Relaxed structures from a DFT study of Hf(OtBu)4 adsorbed on Mo(110), with half a layer of O in threefold hollows (2×1)

They can include metastable forms and reference structures, such as a clean host or a free molecule. Learned potentials proposed many of the starting structures, and made any amorphous part.

A slab (C16H36HfMo104O17), relaxed in r2SCAN+rVV10 with the first 52 atoms held:
174
Lattice="13.7045 0 0 -5.4097 13.2607 0 0 0 32" pbc="T T F"
Mo 2.164 0.51 5
Mo 9.016 0.51 5
Mo -0.361 1.53 5
Mo 6.492 1.53 5
Mo 3.967 2.55 5
Mo 10.819 2.55 5
Mo 1.443 3.57 5
Mo 8.295 3.57 5
Mo -1.082 4.59 5
Mo 5.77 4.59 5
Mo 3.246 5.61 5
Mo 10.098 5.61 5
Mo 0.721 6.63 5
Mo 7.574 6.63 5
Mo -1.803 7.65 5
Mo 5.049 7.65 5
Mo 2.525 8.671 5
Mo 9.377 8.671 5
Mo 0 9.691 5
Mo 6.852 9.691 5
Mo -2.525 10.711 5
Mo 4.328 10.711 5
Mo 1.803 11.731 5
Mo 8.655 11.731 5
Mo -0.721 12.751 5
Mo 6.131 12.751 5
Mo 0 0 7.223
Mo 6.852 0 7.223
Mo 4.328 1.02 7.223
Mo 11.18 1.02 7.223
Mo 1.803 2.04 7.223
Mo 8.655 2.04 7.223
Mo -0.721 3.06 7.223
Mo 6.131 3.06 7.223
Mo 3.606 4.08 7.223
Mo 10.459 4.08 7.223
Mo 1.082 5.1 7.223
Mo 7.934 5.1 7.223
Mo -1.443 6.12 7.223
Mo 5.41 6.12 7.223
Mo 2.885 7.14 7.223
Mo 9.737 7.14 7.223
Mo 0.361 8.161 7.223
Mo 7.213 8.161 7.223
Mo -2.164 9.181 7.223
Mo 4.688 9.181 7.223
Mo 2.164 10.201 7.223
Mo 9.016 10.201 7.223
Mo -0.361 11.221 7.223
Mo 6.492 11.221 7.223
Mo -2.885 12.241 7.223
Mo 3.967 12.241 7.223
Mo 10.84 2.545 9.424
Mo 8.314 3.569 9.425
Mo 5.788 4.59 9.427
Mo 3.271 5.617 9.422
Mo 0.744 6.648 9.418
Mo -1.784 7.656 9.431
Mo 9.409 8.654 9.411
Mo 6.873 9.691 9.42
Mo 4.36 10.718 9.437
Mo 1.825 11.735 9.435
Mo -0.696 12.76 9.424
Mo 2.154 0.512 9.487
Mo 9.03 0.508 9.487
Mo -0.324 1.528 9.464
Mo 6.504 1.528 9.48
Mo 3.962 2.55 9.489
Mo 1.456 3.584 9.467
Mo -1.074 4.594 9.471
Mo 10.109 5.606 9.486
Mo 7.584 6.625 9.479
Mo 5.063 7.65 9.48
Mo 2.541 8.676 9.484
Mo 0.013 9.697 9.486
Mo -2.509 10.717 9.482
Mo 8.663 11.724 9.494
Mo 6.167 12.745 9.501
Mo 11.336 1.031 11.622
Mo 8.776 2.063 11.631
Mo 6.265 3.084 11.626
Mo 3.724 4.096 11.631
Mo 1.231 5.14 11.589
Mo -1.317 6.167 11.618
Mo 7.358 8.184 11.622
Mo 4.842 9.219 11.633
Mo 2.319 10.23 11.641
Mo 8.976 10.217 11.603
Mo -0.238 11.251 11.635
Mo -2.717 12.243 11.607
Mo 4.286 1.031 11.689
Mo -0.758 3.111 11.655
Mo 10.405 4.077 11.677
Mo 7.887 5.101 11.677
Mo 5.371 6.124 11.685
Mo 2.855 7.16 11.686
Mo 9.862 7.192 11.667
Mo 0.327 8.17 11.694
Mo -2.184 9.174 11.682
Mo 6.492 11.213 11.725
Mo 3.949 12.244 11.703
Mo 1.41 13.257 11.692
Mo 0.063 0.062 11.841
Mo 1.744 2.011 11.794
O 8.484 0.455 12.813
O 5.942 1.459 12.807
O 3.447 2.508 12.833
O 0.861 3.615 12.798
O -1.649 4.56 12.785
O 9.545 5.529 12.793
O 7.023 6.575 12.802
O 4.507 7.591 12.803
O 1.987 8.624 12.816
O -0.551 9.625 12.821
O 5.596 12.675 12.843
O -3.164 10.593 12.9
O 8.149 11.489 13.018
O 0.991 0.961 13.483
H 5.529 9.973 14.212
H -0.962 11.801 14.223
H 12.159 1.463 14.365
H -0.758 3.071 14.391
H 11.033 6.093 14.551
O 9.632 8.385 14.687
Hf 9.309 10.312 14.693
C 0.572 1.386 14.835
C -0.781 2.084 14.846
H 8.514 5.957 14.779
H 1.73 3.22 14.875
H -1.866 13.157 14.919
H 6.015 8.468 15.012
C -1.148 12.364 15.143
C 5.551 9.443 15.175
H 7.967 12.735 15.215
H 5.758 12.172 15.321
H 2.63 1.783 15.374
C 1.66 2.278 15.413
H -1.777 7.361 15.419
H -0.685 9.672 15.423
C -2.61 6.656 15.48
H 4.517 9.291 15.492
H -0.208 12.827 15.451
C 0.452 0.109 15.634
C 8.591 6.476 15.729
C 9.796 7.407 15.746
O 7.683 10.366 15.73
H -4.006 12.843 15.655
O -2.958 10.933 15.792
H 12.612 2.213 15.886
H 7.675 7.049 15.886
C 6.341 10.271 16.182
C -1.685 11.414 16.21
H -2.405 5.951 16.29
C 5.741 11.67 16.291
C -0.729 10.234 16.358
H 1.421 2.488 16.458
H 8.678 5.738 16.53
H 0.277 10.593 16.589
H 4.702 11.608 16.621
H 0.175 0.326 16.667
H 6.296 12.271 17.013
C 9.875 8.11 17.1
H -2.962 8.763 17.151
H -1.044 9.57 17.163
H 8.98 8.707 17.281
H -2.514 13.009 17.423
H 6.711 8.566 17.469
C 6.338 9.588 17.547
C -1.868 12.138 17.541
H 9.953 7.364 17.894
H -0.905 12.475 17.929
H 5.325 9.553 17.953
H 6.973 10.139 18.243
H -2.323 11.465 18.269

A slab (C16H36HfMo104O17), relaxed in r2SCAN+rVV10 with the first 52 atoms held:
174
Lattice="13.7045 0 0 -5.4097 13.2607 0 0 0 32" pbc="T T F"
Mo 2.164 0.51 5
Mo 9.016 0.51 5
Mo -0.361 1.53 5
Mo 6.492 1.53 5
Mo 3.967 2.55 5
Mo 10.819 2.55 5
Mo 1.443 3.57 5
Mo 8.295 3.57 5
Mo -1.082 4.59 5
Mo 5.77 4.59 5
Mo 3.246 5.61 5
Mo 10.098 5.61 5
Mo 0.721 6.63 5
Mo 7.574 6.63 5
Mo -1.803 7.65 5
Mo 5.049 7.65 5
Mo 2.525 8.671 5
Mo 9.377 8.671 5
Mo 0 9.691 5
Mo 6.852 9.691 5
Mo -2.525 10.711 5
Mo 4.328 10.711 5
Mo 1.803 11.731 5
Mo 8.655 11.731 5
Mo -0.721 12.751 5
Mo 6.131 12.751 5
Mo 0 0 7.223
Mo 6.852 0 7.223
Mo 4.328 1.02 7.223
Mo 11.18 1.02 7.223
Mo 1.803 2.04 7.223
Mo 8.655 2.04 7.223
Mo -0.721 3.06 7.223
Mo 6.131 3.06 7.223
Mo 3.606 4.08 7.223
Mo 10.459 4.08 7.223
Mo 1.082 5.1 7.223
Mo 7.934 5.1 7.223
Mo -1.443 6.12 7.223
Mo 5.41 6.12 7.223
Mo 2.885 7.14 7.223
Mo 9.737 7.14 7.223
Mo 0.361 8.161 7.223
Mo 7.213 8.161 7.223
Mo -2.164 9.181 7.223
Mo 4.688 9.181 7.223
Mo 2.164 10.201 7.223
Mo 9.016 10.201 7.223
Mo -0.361 11.221 7.223
Mo 6.492 11.221 7.223
Mo -2.885 12.241 7.223
Mo 3.967 12.241 7.223
Mo 2.183 0.514 9.431
Mo -0.329 1.512 9.411
Mo 10.838 2.55 9.42
Mo 8.327 3.579 9.435
Mo 5.792 4.596 9.435
Mo 3.271 5.62 9.424
Mo 9.398 8.667 9.418
Mo 6.871 9.69 9.424
Mo 4.345 10.712 9.43
Mo 1.829 11.737 9.425
Mo -0.696 12.768 9.419
Mo 9.03 0.509 9.482
Mo 6.508 1.535 9.484
Mo 3.981 2.556 9.485
Mo 1.459 3.576 9.479
Mo -1.076 4.585 9.486
Mo 10.134 5.605 9.497
Mo 0.711 6.632 9.488
Mo 7.587 6.63 9.485
Mo -1.766 7.649 9.462
Mo 5.062 7.649 9.48
Mo 2.518 8.67 9.492
Mo 0.015 9.703 9.472
Mo -2.515 10.715 9.47
Mo 8.667 11.727 9.485
Mo 6.141 12.744 9.483
Mo 11.326 1.046 11.633
Mo 8.809 2.079 11.631
Mo -0.761 3.08 11.591
Mo 6.288 3.09 11.641
Mo 3.731 4.11 11.634
Mo 1.246 5.101 11.608
Mo 9.888 7.157 11.612
Mo 7.335 8.184 11.628
Mo 4.821 9.207 11.627
Mo 2.282 10.215 11.638
Mo -0.209 11.261 11.595
Mo -2.755 12.29 11.614
Mo 6.827 0.022 11.692
Mo 0.123 0.061 11.679
Mo 4.297 1.03 11.695
Mo 1.786 2.034 11.677
Mo 10.455 4.068 11.729
Mo 7.915 5.106 11.701
Mo 5.375 6.119 11.693
Mo 2.839 7.153 11.692
Mo -2.198 9.231 11.651
Mo 8.966 10.198 11.668
Mo 6.447 11.224 11.678
Mo 3.931 12.248 11.694
Mo -1.38 6.171 11.838
Mo 0.295 8.123 11.805
O 8.484 0.465 12.812
O 5.956 1.485 12.818
O 3.417 2.486 12.821
O 9.57 5.552 12.829
O 7.041 6.576 12.811
O 4.498 7.582 12.807
O 1.998 8.627 12.84
O -0.579 9.735 12.802
O -3.091 10.68 12.776
O 8.115 11.645 12.784
O 5.587 12.694 12.81
O 0.804 3.444 12.889
O -1.592 4.338 13.013
O -0.502 7.072 13.494
H 2.921 4.689 14.219
H -3.062 7.674 14.276
H -2.199 9.239 14.384
H 9.213 3.263 14.467
H -3.87 12.257 14.52
O -0.063 1.137 14.631
Hf -0.472 3.058 14.639
H 1.875 5.987 14.82
C -0.972 7.479 14.835
C -2.289 8.243 14.806
H 7.395 11.801 14.79
H 0.262 9.255 14.923
C 2.648 5.27 15.107
H -1.998 5.611 15.158
H 9.599 4.776 15.294
H 2.312 0.332 15.404
H 9.894 1.052 15.428
H 3.532 5.823 15.431
H 3.254 2.621 15.457
C 9.308 3.738 15.451
H 1.073 7.787 15.484
C 0.124 8.323 15.468
C -3.867 12.819 15.454
O 11.593 3.046 15.636
C -1.196 6.197 15.608
C 0.178 0.184 15.702
H -0.284 5.605 15.653
C 7.366 12.398 15.697
O 0.905 3.764 15.766
H -2.642 8.357 15.835
H 6.392 12.881 15.761
H 8.326 3.716 15.928
C 2.146 4.32 16.191
C 10.334 2.985 16.287
H -3.61 12.126 16.259
C 9.917 1.524 16.414
C 3.161 3.197 16.38
H -0.157 8.557 16.497
H 4.14 3.616 16.622
H -1.485 6.428 16.636
H 7.484 11.735 16.558
H 8.919 1.45 16.852
C 0.171 0.904 17.05
H 10.612 0.976 17.051
H 0.947 1.664 17.096
H 12.91 1.383 17.226
H 2.867 2.531 17.192
H 1.216 5.895 17.358
C 1.906 5.062 17.502
H 10.768 4.675 17.564
C 10.484 3.627 17.664
H 0.342 0.181 17.851
H 2.844 5.456 17.896
H 11.258 3.112 18.236
H 9.546 3.572 18.219
H 1.476 4.381 18.239

A slab (C16H36HfMo104O17), relaxed in r2SCAN+rVV10 with the first 52 atoms held:
174
Lattice="13.7045 0 0 -5.4097 13.2607 0 0 0 32" pbc="T T F"
Mo 2.164 0.51 5
Mo 9.016 0.51 5
Mo -0.361 1.53 5
Mo 6.492 1.53 5
Mo 3.967 2.55 5
Mo 10.819 2.55 5
Mo 1.443 3.57 5
Mo 8.295 3.57 5
Mo -1.082 4.59 5
Mo 5.77 4.59 5
Mo 3.246 5.61 5
Mo 10.098 5.61 5
Mo 0.721 6.63 5
Mo 7.574 6.63 5
Mo -1.803 7.65 5
Mo 5.049 7.65 5
Mo 2.525 8.671 5
Mo 9.377 8.671 5
Mo 0 9.691 5
Mo 6.852 9.691 5
Mo -2.525 10.711 5
Mo 4.328 10.711 5
Mo 1.803 11.731 5
Mo 8.655 11.731 5
Mo -0.721 12.751 5
Mo 6.131 12.751 5
Mo 0 0 7.223
Mo 6.852 0 7.223
Mo 4.328 1.02 7.223
Mo 11.18 1.02 7.223
Mo 1.803 2.04 7.223
Mo 8.655 2.04 7.223
Mo -0.721 3.06 7.223
Mo 6.131 3.06 7.223
Mo 3.606 4.08 7.223
Mo 10.459 4.08 7.223
Mo 1.082 5.1 7.223
Mo 7.934 5.1 7.223
Mo -1.443 6.12 7.223
Mo 5.41 6.12 7.223
Mo 2.885 7.14 7.223
Mo 9.737 7.14 7.223
Mo 0.361 8.161 7.223
Mo 7.213 8.161 7.223
Mo -2.164 9.181 7.223
Mo 4.688 9.181 7.223
Mo 2.164 10.201 7.223
Mo 9.016 10.201 7.223
Mo -0.361 11.221 7.223
Mo 6.492 11.221 7.223
Mo -2.885 12.241 7.223
Mo 3.967 12.241 7.223
Mo 2.188 0.514 9.433
Mo -0.339 1.534 9.435
Mo 10.843 2.554 9.435
Mo 8.318 3.575 9.43
Mo 5.794 4.595 9.431
Mo 3.269 5.614 9.431
Mo 0.745 6.635 9.431
Mo -1.779 7.654 9.429
Mo 9.401 8.674 9.431
Mo 6.877 9.695 9.427
Mo 4.351 10.716 9.431
Mo 1.827 11.736 9.43
Mo -0.699 12.755 9.432
Mo 9.031 0.51 9.486
Mo 6.505 1.531 9.484
Mo 3.979 2.551 9.486
Mo 1.453 3.569 9.486
Mo -1.069 4.59 9.485
Mo 10.11 5.609 9.485
Mo 7.586 6.631 9.484
Mo 5.062 7.651 9.482
Mo 2.537 8.671 9.484
Mo 0.012 9.69 9.483
Mo -2.512 10.713 9.487
Mo 8.671 11.73 9.485
Mo 6.144 12.754 9.489
Mo 0.136 0.026 11.628
Mo 8.787 2.071 11.629
Mo 6.266 3.092 11.633
Mo 3.742 4.115 11.636
Mo 1.218 5.137 11.634
Mo -1.309 6.154 11.631
Mo 9.871 7.168 11.633
Mo 7.347 8.189 11.632
Mo 4.826 9.209 11.628
Mo 2.299 10.231 11.634
Mo -0.224 11.248 11.628
Mo 6.818 0.003 11.698
Mo 4.299 1.029 11.687
Mo 11.311 1.062 11.658
Mo 1.766 2.044 11.698
Mo -0.752 3.072 11.694
Mo 10.423 4.089 11.692
Mo 7.897 5.106 11.699
Mo 5.376 6.128 11.694
Mo 2.85 7.149 11.691
Mo 0.326 8.168 11.694
Mo -2.199 9.183 11.694
Mo 8.98 10.203 11.693
Mo 6.457 11.221 11.694
Mo 3.931 12.245 11.692
Mo -2.751 12.276 11.652
O 8.476 0.456 12.816
O 5.957 1.48 12.809
O 3.429 2.492 12.808
O 0.906 3.515 12.813
O -1.624 4.54 12.809
O 9.558 5.558 12.813
O 7.035 6.579 12.813
O 4.51 7.599 12.81
O 1.987 8.617 12.814
O -0.539 9.64 12.812
O -3.067 10.637 12.809
O 8.118 11.675 12.812
O 5.587 12.669 12.809
H 11.71 1.856 14.004
H -2.392 13.251 14.101
H 2.903 4.638 14.466
H 0.524 5.517 14.495
H 10.157 1.295 14.695
H 3.558 6.267 14.794
H 1.115 7.173 14.813
C 11.045 1.9 14.886
H 4.596 1.73 15.043
H 10.764 2.948 15.019
H -1.59 11.921 14.976
H 7.558 13.18 14.979
C -2.362 12.691 15.051
H -3.331 12.205 15.179
C 3.171 5.353 15.251
C 0.813 6.229 15.274
H 6.065 12.542 15.677
H 5.48 0.443 15.882
H 3.963 4.904 15.855
H -0.067 6.409 15.897
C 6.903 13.221 15.852
C 4.645 1.144 15.961
C 11.834 1.39 16.087
C 1.944 5.64 16.113
C 3.327 0.412 16.184
O 2.285 1.367 16.192
O -0.746 2.226 16.247
O 1.495 4.42 16.659
H 7.464 12.871 16.722
H 4.841 1.822 16.796
H 2.646 7.543 16.876
Hf 1.013 2.587 16.965
H 10.088 0.848 17.263
C 10.977 1.476 17.348
C 2.306 6.579 17.259
H 10.663 2.507 17.519
C -2.08 12.934 17.521
H -1.287 12.184 17.551
H -3.038 12.435 17.678
H 3.103 6.143 17.864
H 1.436 6.743 17.897
H 11.559 1.143 18.21
H 3.486 0.382 18.337
O 0.978 2.271 18.856
H 2.091 4.404 19.943
H 0.336 4.618 19.904
C 0.972 2.58 20.238
H 12.52 2.654 20.317
C 1.151 4.087 20.399
H 3.074 2.142 20.46
H 2.009 0.752 20.73
H 13.206 1.058 20.661
C -0.367 2.13 20.814
C 2.123 1.825 20.893
H 1.161 4.37 21.453
H -0.421 2.338 21.885
H 2.152 2.013 21.968

A slab (C16H36HfMo104O17), relaxed in r2SCAN+rVV10 with the first 52 atoms held:
174
Lattice="13.7045 0 0 -5.4097 13.2607 0 0 0 32" pbc="T T F"
Mo 2.164 0.51 5
Mo 9.016 0.51 5
Mo -0.361 1.53 5
Mo 6.492 1.53 5
Mo 3.967 2.55 5
Mo 10.819 2.55 5
Mo 1.443 3.57 5
Mo 8.295 3.57 5
Mo -1.082 4.59 5
Mo 5.77 4.59 5
Mo 3.246 5.61 5
Mo 10.098 5.61 5
Mo 0.721 6.63 5
Mo 7.574 6.63 5
Mo -1.803 7.65 5
Mo 5.049 7.65 5
Mo 2.525 8.671 5
Mo 9.377 8.671 5
Mo 0 9.691 5
Mo 6.852 9.691 5
Mo -2.525 10.711 5
Mo 4.328 10.711 5
Mo 1.803 11.731 5
Mo 8.655 11.731 5
Mo -0.721 12.751 5
Mo 6.131 12.751 5
Mo 0 0 7.223
Mo 6.852 0 7.223
Mo 4.328 1.02 7.223
Mo 11.18 1.02 7.223
Mo 1.803 2.04 7.223
Mo 8.655 2.04 7.223
Mo -0.721 3.06 7.223
Mo 6.131 3.06 7.223
Mo 3.606 4.08 7.223
Mo 10.459 4.08 7.223
Mo 1.082 5.1 7.223
Mo 7.934 5.1 7.223
Mo -1.443 6.12 7.223
Mo 5.41 6.12 7.223
Mo 2.885 7.14 7.223
Mo 9.737 7.14 7.223
Mo 0.361 8.161 7.223
Mo 7.213 8.161 7.223
Mo -2.164 9.181 7.223
Mo 4.688 9.181 7.223
Mo 2.164 10.201 7.223
Mo 9.016 10.201 7.223
Mo -0.361 11.221 7.223
Mo 6.492 11.221 7.223
Mo -2.885 12.241 7.223
Mo 3.967 12.241 7.223
Mo 2.197 0.518 9.437
Mo -0.338 1.535 9.435
Mo 10.845 2.56 9.423
Mo 3.267 5.605 9.424
Mo 0.741 6.63 9.425
Mo -1.786 7.651 9.427
Mo 9.402 8.678 9.422
Mo 6.876 9.709 9.417
Mo 4.348 10.716 9.43
Mo 1.836 11.714 9.411
Mo -0.701 12.752 9.42
Mo 9.032 0.516 9.481
Mo 6.499 1.522 9.494
Mo 4.003 2.544 9.502
Mo 1.456 3.569 9.487
Mo 8.285 3.572 9.487
Mo -1.069 4.589 9.479
Mo 5.807 4.588 9.464
Mo 10.092 5.61 9.49
Mo 7.587 6.644 9.468
Mo 5.057 7.654 9.47
Mo 2.536 8.666 9.485
Mo 0.01 9.685 9.48
Mo -2.511 10.71 9.48
Mo 8.672 11.736 9.484
Mo 6.145 12.757 9.486
Mo 0.156 0.03 11.642
Mo 6.813 0.016 11.604
Mo 11.304 1.05 11.635
Mo 8.824 2.045 11.603
Mo 3.762 4.091 11.622
Mo 1.203 5.123 11.631
Mo -1.309 6.145 11.626
Mo 9.855 7.156 11.632
Mo 7.362 8.202 11.589
Mo 4.815 9.229 11.616
Mo -0.216 11.244 11.623
Mo -2.731 12.279 11.633
Mo 4.329 1.012 11.726
Mo 1.786 2.043 11.704
Mo -0.753 3.058 11.692
Mo 10.416 4.093 11.689
Mo 5.373 6.171 11.653
Mo 2.831 7.138 11.676
Mo 0.314 8.161 11.678
Mo -2.202 9.185 11.686
Mo 8.986 10.22 11.686
Mo 2.29 10.252 11.664
Mo 6.458 11.232 11.694
Mo 3.947 12.234 11.682
Mo 6.194 3.122 11.841
Mo 7.872 5.071 11.797
O 3.433 2.475 12.844
O 0.91 3.515 12.813
O -1.632 4.52 12.807
O 9.576 5.569 12.834
O 6.991 6.677 12.797
O 4.481 7.621 12.782
O 1.972 8.591 12.793
O -0.549 9.635 12.804
O -3.066 10.651 12.803
O 8.118 11.685 12.816
O 5.58 12.686 12.822
O 8.38 0.398 12.896
O 5.987 1.287 13.02
O 7.107 4.027 13.487
H 10.593 1.654 14.202
H -2.006 12.959 14.227
H 4.561 4.548 14.336
H 5.359 6.151 14.382
H 3.521 9.197 14.511
Hf 7.162 0.133 14.697
O 2.098 11.472 14.69
H 9.626 2.994 14.844
C 6.672 4.453 14.834
C 5.324 5.161 14.83
H 1.003 9.045 14.79
H 7.838 6.281 14.886
H -1.467 11.472 15.025
C 10.372 2.238 15.102
H 5.749 2.55 15.201
C -1.964 12.43 15.19
H 3.555 1.901 15.329
H 11.289 2.748 15.404
H 8.725 4.841 15.401
C 7.756 5.341 15.425
C 3.601 9.761 15.439
H 4.422 10.477 15.356
H -2.992 12.241 15.507
H 5.491 12.825 15.452
C 6.529 3.177 15.63
O 5.543 0.166 15.744
H 7.475 2.642 15.663
C 1.107 9.548 15.748
C 2.3 10.493 15.74
O 8.6 0.778 15.785
H 4.999 5.286 15.866
H 0.19 10.105 15.948
C 4.205 0.025 16.196
C 9.859 1.303 16.193
H 3.837 9.057 16.241
C 3.557 1.403 16.301
C 10.846 0.153 16.37
H 7.505 5.554 16.467
H 1.23 8.796 16.531
H 11.842 0.545 16.586
H 2.521 1.305 16.633
H 6.242 3.395 16.66
H 4.091 2.025 17.02
C 2.404 11.193 17.093
H 3.268 11.853 17.124
H 5.142 12.765 17.196
H 1.509 11.783 17.297
H 8.992 2.909 17.366
C 9.657 2.054 17.505
H -0.77 11.6 17.488
C -1.182 12.607 17.563
H 10.611 2.421 17.887
H 2.507 10.446 17.883
H -2.192 12.534 17.97
H 9.215 1.389 18.248
H -0.567 13.184 18.257

A slab (C16H36HfMo104O17), relaxed in r2SCAN+rVV10 with the first 52 atoms held:
174
Lattice="13.7045 0 0 -5.4097 13.2607 0 0 0 32" pbc="T T F"
Mo 2.164 0.51 5
Mo 9.016 0.51 5
Mo -0.361 1.53 5
Mo 6.492 1.53 5
Mo 3.967 2.55 5
Mo 10.819 2.55 5
Mo 1.443 3.57 5
Mo 8.295 3.57 5
Mo -1.082 4.59 5
Mo 5.77 4.59 5
Mo 3.246 5.61 5
Mo 10.098 5.61 5
Mo 0.721 6.63 5
Mo 7.574 6.63 5
Mo -1.803 7.65 5
Mo 5.049 7.65 5
Mo 2.525 8.671 5
Mo 9.377 8.671 5
Mo 0 9.691 5
Mo 6.852 9.691 5
Mo -2.525 10.711 5
Mo 4.328 10.711 5
Mo 1.803 11.731 5
Mo 8.655 11.731 5
Mo -0.721 12.751 5
Mo 6.131 12.751 5
Mo 0 0 7.223
Mo 6.852 0 7.223
Mo 4.328 1.02 7.223
Mo 11.18 1.02 7.223
Mo 1.803 2.04 7.223
Mo 8.655 2.04 7.223
Mo -0.721 3.06 7.223
Mo 6.131 3.06 7.223
Mo 3.606 4.08 7.223
Mo 10.459 4.08 7.223
Mo 1.082 5.1 7.223
Mo 7.934 5.1 7.223
Mo -1.443 6.12 7.223
Mo 5.41 6.12 7.223
Mo 2.885 7.14 7.223
Mo 9.737 7.14 7.223
Mo 0.361 8.161 7.223
Mo 7.213 8.161 7.223
Mo -2.164 9.181 7.223
Mo 4.688 9.181 7.223
Mo 2.164 10.201 7.223
Mo 9.016 10.201 7.223
Mo -0.361 11.221 7.223
Mo 6.492 11.221 7.223
Mo -2.885 12.241 7.223
Mo 3.967 12.241 7.223
Mo 2.182 0.518 9.43
Mo 8.321 3.57 9.434
Mo 5.794 4.594 9.425
Mo 3.264 5.612 9.433
Mo 0.739 6.642 9.41
Mo -1.786 7.66 9.425
Mo 9.398 8.668 9.429
Mo 6.875 9.69 9.421
Mo 4.346 10.71 9.422
Mo 1.823 11.739 9.419
Mo -0.701 12.759 9.426
Mo 9.035 0.512 9.484
Mo -0.343 1.549 9.48
Mo 6.503 1.533 9.483
Mo 3.975 2.552 9.484
Mo 10.87 2.562 9.463
Mo 1.436 3.57 9.493
Mo -1.067 4.601 9.499
Mo 10.114 5.608 9.49
Mo 7.589 6.625 9.482
Mo 5.059 7.645 9.482
Mo 2.535 8.667 9.477
Mo 0.009 9.694 9.469
Mo -2.514 10.711 9.478
Mo 8.665 11.731 9.476
Mo 6.143 12.749 9.486
Mo 0.153 -0.001 11.629
Mo 8.795 2.059 11.634
Mo 6.251 3.093 11.634
Mo 3.759 4.105 11.627
Mo 1.181 5.146 11.619
Mo -1.294 6.194 11.611
Mo 7.339 8.173 11.617
Mo 4.821 9.191 11.624
Mo 2.283 10.235 11.621
Mo -0.217 11.255 11.617
Mo -2.757 12.271 11.628
Mo 6.812 0.005 11.69
Mo 4.296 1.024 11.692
Mo 11.281 1.02 11.676
Mo 1.774 2.049 11.703
Mo 10.435 4.074 11.695
Mo 7.894 5.094 11.685
Mo 5.37 6.117 11.698
Mo 2.846 7.143 11.688
Mo 9.863 7.176 11.659
Mo 0.327 8.177 11.675
Mo -2.197 9.196 11.676
Mo 8.986 10.188 11.669
Mo 6.444 11.195 11.675
Mo 3.907 12.22 11.677
Mo -0.794 2.923 11.998
O 8.472 0.439 12.807
O 5.96 1.477 12.812
O 3.437 2.482 12.811
O 1.017 3.596 12.807
O 9.539 5.513 12.801
O 7.03 6.563 12.813
O 4.507 7.591 12.814
O 1.986 8.623 12.797
O -0.533 9.647 12.791
O -3.067 10.658 12.802
O 8.101 11.617 12.79
O 5.549 12.631 12.796
O -1.663 4.624 12.912
H 9.852 8.333 13.943
H 1.14 0.968 13.953
H 7.265 13.093 14.142
O -1.057 2.612 14.257
H 1.771 6.221 14.264
H 8.257 4.256 14.691
H -1.538 9.113 14.688
O -2.129 6.537 14.825
C 0.98 1.433 14.943
H 9.398 1.959 14.857
H 8.99 7.079 14.86
H 1.528 2.372 14.971
Hf -1.62 4.626 15.015
C 9.648 7.943 14.954
C 12.463 0.321 15.084
H 0.711 7.382 15.079
H 11.387 0.466 15.162
C -0.503 1.635 15.204
C 1.562 6.713 15.223
H 2.577 4.207 15.344
H 2.44 7.306 15.486
H 9.133 8.739 15.498
C -2.736 7.56 15.613
H 1.404 0.74 15.673
C -1.804 8.763 15.683
C 8.177 4.285 15.78
C 9.2 2.018 15.931
O 0.078 4.958 15.871
H 7.376 12.897 15.872
O 10.55 3.996 15.987
H 8.2 1.618 16.114
H 7.203 3.881 16.065
H 8.224 5.328 16.096
H -0.885 8.502 16.21
H -2.283 9.586 16.219
C 2.407 4.648 16.329
C 1.254 5.647 16.266
H 9.922 1.386 16.449
C 9.301 3.464 16.407
H 3.326 5.146 16.644
C -0.677 2.115 16.652
H 11.975 2.272 16.886
H -0.12 3.026 16.858
H 2.189 3.846 17.038
H 9.988 6.23 17.02
C 10.698 7.053 17.031
H -0.3 1.334 17.314
H -2.078 6.701 17.49
C 1.015 6.274 17.636
H 0.205 7.003 17.583
H 10.297 7.858 17.651
C 9.234 3.526 17.931
H 1.913 6.782 17.992
H 8.301 3.086 18.29
H 9.286 4.558 18.281
H 10.067 2.971 18.367
H 0.74 5.502 18.358

The free adsorbate (C16H36HfO4), relaxed in r2SCAN+rVV10:
57
C16H36HfO4
Hf -0.029 0 -0.294
C -1.934 -1.282 2.958
C -2.567 -0.894 1.625
C -3.659 0.151 1.83
C -3.122 -2.124 0.912
O -1.565 -0.322 0.81
H -2.673 -1.723 3.629
H -1.134 -2.008 2.796
H -1.507 -0.4 3.439
H -3.243 1.036 2.314
H -4.464 -0.241 2.454
H -4.078 0.448 0.867
H -3.543 -1.839 -0.054
H -3.902 -2.603 1.506
H -2.323 -2.847 0.738
C -1.407 3.475 -0.464
C -0.989 2.759 -1.745
C 0.001 3.605 -2.539
C -2.211 2.418 -2.593
O -0.344 1.549 -1.396
H -0.527 3.691 0.147
H -1.915 4.416 -0.682
H -2.083 2.84 0.114
H -0.447 4.554 -2.839
H 0.885 3.812 -1.934
H 0.316 3.068 -3.436
H -2.9 1.795 -2.02
H -2.738 3.322 -2.904
H -1.906 1.868 -3.484
C 3.102 2.034 0.905
C 2.514 0.834 1.64
C 3.576 -0.238 1.862
C 1.895 1.262 2.967
O 1.494 0.276 0.837
H 3.897 2.502 1.488
H 3.514 1.72 -0.056
H 2.324 2.777 0.719
H 3.984 -0.564 0.903
H 3.136 -1.103 2.362
H 4.394 0.142 2.477
H 2.647 1.692 3.631
H 1.117 2.009 2.793
H 1.442 0.402 3.463
C 1.345 -3.44 -0.455
C 1.022 -2.701 -1.752
C 0.131 -3.551 -2.651
C 2.306 -2.308 -2.477
O 0.315 -1.518 -1.433
H 1.894 -4.363 -0.65
H 1.952 -2.804 0.194
H 0.421 -3.692 0.071
H 0.63 -4.481 -2.932
H -0.118 -3 -3.559
H -0.798 -3.796 -2.132
H 2.884 -3.19 -2.76
H 2.922 -1.681 -1.829
H 2.067 -1.743 -3.379
